Relaxed structures: P63/mmc Ti3Al(20-21) on Fm-3m Li3Sb(110)

2 cells of Ti3Al(20-21) on 4 of Li3Sb(110), with [1-210] along [1-1-1]; the film is strained by +4.8% and −4.7% in the plane and +0.3% along its normal. The learned potential PET-MAD placed the film on the substrate, for up to three pairs of terminations. DFT then relaxed up to 6 Å on each side of the interface, with the rest of the substrate held and the rest of the film rigid, and the same atoms of each slab alone.

The interface (24 Al, 120 Li, 40 Sb and 72 Ti atoms), relaxed in r2SCAN+rVV10:
256
Lattice="9.2287 6.5257 0 -9.2287 6.5257 0 0 0 48" pbc="T T F"
Li 0.006 1.407 6.917
Li -4.608 5.12 6.925
Li 0.007 5.12 6.925
Li 4.621 5.12 6.925
Li -4.608 7.933 6.917
Li 0.006 7.933 6.917
Li 4.62 7.933 6.917
Li 0.007 11.645 6.925
Sb -6.916 6.53 6.978
Sb -2.302 6.53 6.978
Sb 2.312 6.53 6.978
Sb 6.927 6.53 6.978
Li -2.3 3.261 7.247
Li 2.314 3.261 7.247
Li -2.3 9.786 7.247
Li 2.315 9.786 7.247
Sb -4.613 3.265 9.151
Sb 0.001 3.265 9.151
Sb 4.616 3.265 9.151
Sb 0.001 9.79 9.151
Li -6.921 4.956 9.277
Li -2.307 4.956 9.277
Li 2.308 4.956 9.277
Li 6.922 4.956 9.277
Li -4.617 6.526 9.26
Li -0.003 6.526 9.26
Li 4.611 6.526 9.26
Li 9.226 6.526 9.26
Li -6.92 8.098 9.278
Li -2.306 8.098 9.278
Li 2.308 8.098 9.278
Li 6.923 8.098 9.278
Li 0 1.631 11.543
Li -2.307 3.263 11.543
Li 2.307 3.263 11.543
Li -4.614 4.894 11.543
Li 0 4.894 11.543
Li 4.614 4.894 11.543
Sb -6.921 6.526 11.543
Sb -2.307 6.526 11.543
Sb 2.307 6.526 11.543
Sb 6.921 6.526 11.543
Li -4.614 8.157 11.543
Li 0 8.157 11.543
Li 4.614 8.157 11.543
Li -2.307 9.789 11.543
Li 2.307 9.789 11.543
Li 0 11.42 11.543
Li 0 0 13.85
Li -2.307 1.631 13.85
Li 2.307 1.631 13.85
Sb -4.614 3.263 13.85
Sb 0 3.263 13.85
Sb 4.614 3.263 13.85
Li -6.922 4.894 13.85
Li -2.307 4.894 13.85
Li 2.307 4.894 13.85
Li 6.922 4.894 13.85
Li -4.614 6.526 13.85
Li 0 6.526 13.85
Li 4.614 6.526 13.85
Li -2.307 8.157 13.85
Li 2.307 8.157 13.85
Sb 0 9.788 13.85
Li 0 1.631 16.158
Li -2.307 3.263 16.158
Li 2.307 3.263 16.158
Li -4.614 4.894 16.158
Li 0 4.894 16.158
Li 4.614 4.894 16.158
Sb -6.921 6.526 16.158
Sb -2.307 6.526 16.158
Sb 2.307 6.526 16.158
Sb 6.921 6.526 16.158
Li -4.614 8.157 16.158
Li 0 8.157 16.158
Li 4.614 8.157 16.158
Li -2.307 9.789 16.158
Li 2.307 9.789 16.158
Li 0 11.42 16.158
Li 0 0 18.465
Li -2.307 1.631 18.465
Li 2.307 1.631 18.465
Sb -4.614 3.263 18.465
Sb 0 3.263 18.465
Sb 4.614 3.263 18.465
Li -6.922 4.894 18.465
Li -2.307 4.894 18.465
Li 2.307 4.894 18.465
Li 6.922 4.894 18.465
Li -4.614 6.526 18.465
Li 0 6.526 18.465
Li 4.614 6.526 18.465
Li -2.307 8.157 18.465
Li 2.307 8.157 18.465
Sb 0 9.788 18.465
Li 0 1.631 20.772
Li -2.307 3.263 20.772
Li 2.307 3.263 20.772
Li -4.614 4.894 20.772
Li 0 4.894 20.772
Li 4.614 4.894 20.772
Sb -6.921 6.526 20.772
Sb -2.307 6.526 20.772
Sb 2.307 6.526 20.772
Sb 6.921 6.526 20.772
Li -4.614 8.157 20.772
Li 0 8.157 20.772
Li 4.614 8.157 20.772
Li -2.307 9.789 20.772
Li 2.307 9.789 20.772
Li 0 11.42 20.772
Li 0 0 23.079
Li -2.307 1.631 23.079
Li 2.307 1.631 23.079
Sb -4.614 3.263 23.079
Sb 0 3.263 23.079
Sb 4.614 3.263 23.079
Li -6.922 4.894 23.079
Li -2.307 4.894 23.079
Li 2.307 4.894 23.079
Li 6.922 4.894 23.079
Li -4.614 6.526 23.079
Li 0 6.526 23.079
Li 4.614 6.526 23.079
Li -2.307 8.157 23.079
Li 2.307 8.157 23.079
Sb 0 9.788 23.079
Li -0.027 1.632 25.344
Li 2.241 3.249 25.332
Li -4.642 4.861 25.295
Li -0.039 8.13 25.329
Li 4.639 8.18 25.342
Li 2.296 9.745 25.326
Li -2.333 3.311 25.399
Li 0.001 4.938 25.372
Li 4.607 4.87 25.362
Sb -6.935 6.527 25.397
Sb -2.344 6.499 25.358
Sb 6.914 6.519 25.367
Sb 2.319 6.567 25.371
Li -4.628 8.183 25.391
Li -2.283 9.799 25.431
Li -0.009 11.426 25.391
Li -4.78 6.329 27.466
Li 4.614 6.537 27.534
Li 0.079 0.132 27.639
Li 2.328 4.964 27.608
Li 0.054 6.634 27.648
Sb -0.173 9.689 27.641
Sb -4.561 3.298 27.651
Sb 0.096 3.281 27.652
Li 6.929 5.058 27.73
Li -2.434 7.963 27.677
Li 6.935 8.123 27.697
Li -6.855 8.156 27.708
Li -2.279 4.978 27.796
Li 2.313 8.232 27.806
Li 2.236 11.288 27.752
Sb 4.634 3.324 27.852
Al 2.172 6.319 29.891
Al -2.465 3.014 30.047
Ti -0.111 4.782 30.013
Ti -4.704 7.908 29.974
Ti 4.49 8.032 29.995
Ti -2.377 9.71 29.957
Ti -0.033 11.263 29.982
Ti 2.415 3.447 30.131
Ti -4.434 5.05 30.078
Ti 0.118 1.87 30.207
Ti 4.788 5.218 30.193
Ti -7.009 6.435 30.158
Al -2.114 6.786 30.204
Ti 0.238 8.327 30.192
Ti 7.067 6.713 30.335
Al 2.49 10.088 30.378
Al -4.481 9.621 32.043
Ti -4.44 3.175 32.097
Ti -2.066 4.744 32.092
Ti 0.126 6.436 32.128
Ti 2.543 7.998 32.096
Al 0.13 12.902 32.118
Ti -6.836 8.08 32.178
Ti -2.222 11.288 32.17
Ti 2.907 5.211 32.303
Ti -1.695 1.98 32.407
Al 0.579 3.663 32.417
Ti -4.098 6.816 32.402
Al 5.177 6.919 32.431
Ti -1.854 8.542 32.401
Ti 0.538 10.116 32.434
Ti -6.453 5.314 32.515
Ti 0.555 1.584 34.297
Ti 2.767 3.295 34.291
Ti 5.155 4.825 34.275
Al -1.863 6.473 34.279
Ti 7.377 6.532 34.285
Ti 0.423 8.156 34.336
Al 2.756 9.719 34.291
Ti -4.181 4.894 34.351
Ti -1.406 3.715 34.635
Ti 0.82 5.407 34.635
Ti 3.209 6.95 34.618
Ti -3.685 8.613 34.574
Ti 5.42 8.665 34.65
Al -1.404 10.288 34.644
Ti 0.925 11.877 34.614
Al -6.011 7.045 34.659
Ti -1.504 1.714 36.527
Al 0.816 3.31 36.478
Ti -6.036 4.952 36.48
Ti 3.11 4.977 36.527
Ti -3.793 6.619 36.477
Al 5.43 6.572 36.478
Ti -1.422 8.214 36.48
Ti 0.821 9.881 36.477
Al -3.365 3.862 36.826
Ti -1.045 5.454 36.781
Ti -7.996 7.068 36.83
Al 1.249 7.125 36.826
Ti -5.753 8.746 36.843
Ti 3.57 8.717 36.781
Ti -3.382 10.331 36.83
Ti -1.138 12.009 36.843
Ti -1.117 3.484 38.685
Ti 1.24 5.055 38.676
Al -5.793 6.652 38.66
Ti 3.497 6.747 38.685
Ti -3.514 8.344 38.699
Ti 5.854 8.318 38.676
Al -1.179 9.915 38.66
Ti 1.101 11.607 38.699
Al -0.712 0.711 39.037
Ti 1.607 2.303 38.987
Al 3.903 3.974 39.037
Ti -3.164 5.56 39.019
Ti 6.221 5.566 38.987
Ti 1.451 8.822 39.019
Ti -5.381 3.875 39.059
Ti -0.767 7.138 39.059
Al -3.051 3.54 40.842
Ti -7.669 6.834 40.811
Al 1.563 6.803 40.842
Ti -5.379 8.366 40.807
Ti -3.055 10.097 40.811
Ti -0.765 11.629 40.807
Ti -0.761 5.23 40.873
Ti 3.853 8.492 40.873
Ti -0.432 2.486 41.123
Ti 1.91 4.029 41.119
Ti -5.073 5.609 41.109
Ti 4.183 5.749 41.123
Al -2.772 7.307 41.15
Ti 6.524 7.291 41.119
Ti -0.459 8.871 41.109
Al 1.842 10.57 41.15

The strained slab of P63/mmc Ti3Al(20-21) alone (24 Al and 72 Ti atoms), relaxed in r2SCAN+rVV10:
96
Lattice="9.2287 6.5257 0 -9.2287 6.5257 0 0 0 25.6" pbc="T T F"
Al -2.498 2.961 7.159
Ti -0.241 4.714 7.22
Al 2.116 6.224 7.159
Ti -4.738 7.87 7.205
Ti 4.373 7.976 7.22
Ti -0.123 11.133 7.203
Ti -7.093 6.413 7.295
Ti -2.477 9.678 7.296
Ti 0.109 1.982 7.542
Ti 2.376 3.472 7.53
Ti -4.38 5.146 7.467
Ti 4.723 5.245 7.541
Ti 6.991 6.735 7.529
Al -2.15 6.849 7.521
Ti 0.235 8.408 7.467
Al 2.465 10.112 7.521
Ti -4.465 3.178 9.28
Ti -2.075 4.746 9.296
Ti 0.149 6.441 9.28
Ti 2.539 8.009 9.296
Al -4.515 9.615 9.311
Al 0.099 12.878 9.311
Ti -6.87 8.047 9.411
Ti -2.256 11.31 9.411
Ti -1.712 1.965 9.63
Ti 2.902 5.228 9.629
Al 0.544 3.678 9.681
Ti -6.484 5.321 9.695
Ti -4.115 6.856 9.673
Al 5.158 6.941 9.681
Ti -1.87 8.584 9.695
Ti 0.498 10.119 9.672
Ti 0.526 1.572 11.522
Ti 2.739 3.278 11.532
Ti 5.14 4.835 11.522
Al -1.88 6.472 11.51
Ti 7.354 6.541 11.532
Al 2.734 9.735 11.509
Ti -4.207 4.895 11.57
Ti 0.408 8.158 11.57
Ti -3.706 8.613 11.84
Ti 0.909 11.876 11.839
Ti -1.437 3.713 11.876
Ti 0.781 5.416 11.872
Al -6.035 7.036 11.89
Ti 3.177 6.976 11.876
Ti 5.395 8.679 11.872
Al -1.421 10.299 11.89
Al 0.791 3.314 13.713
Ti -6.061 4.956 13.715
Ti -3.818 6.623 13.712
Al 5.405 6.577 13.713
Ti -1.446 8.219 13.715
Ti 0.797 9.886 13.712
Ti -1.529 1.718 13.762
Ti 3.085 4.981 13.762
Ti -1.069 5.458 14.016
Ti 3.545 8.721 14.016
Al -3.39 3.866 14.062
Ti -8.021 7.072 14.065
Al 1.225 7.129 14.062
Ti -5.777 8.75 14.078
Ti -3.406 10.335 14.065
Ti -1.163 12.013 14.078
Ti -1.142 3.488 15.92
Ti 1.215 5.059 15.911
Al -5.818 6.656 15.895
Ti 3.472 6.751 15.92
Ti -3.538 8.348 15.934
Ti 5.83 8.322 15.911
Al -1.204 9.919 15.895
Ti 1.076 11.611 15.934
Ti 1.582 2.307 16.222
Ti 6.197 5.57 16.222
Al -0.736 0.715 16.272
Ti -5.406 3.879 16.294
Al 3.878 3.978 16.272
Ti -3.188 5.564 16.255
Ti -0.792 7.142 16.294
Ti 1.426 8.827 16.255
Ti -7.694 6.838 18.046
Ti -5.404 8.37 18.042
Ti -3.08 10.101 18.046
Ti -0.79 11.633 18.042
Al -3.076 3.544 18.077
Ti -0.785 5.234 18.108
Al 1.539 6.807 18.077
Ti 3.829 8.497 18.108
Ti -5.098 5.613 18.344
Ti -0.484 8.876 18.344
Ti -0.457 2.49 18.358
Ti 1.885 4.033 18.354
Ti 4.158 5.753 18.358
Al -2.797 7.311 18.385
Ti 6.499 7.296 18.354
Al 1.817 10.574 18.385
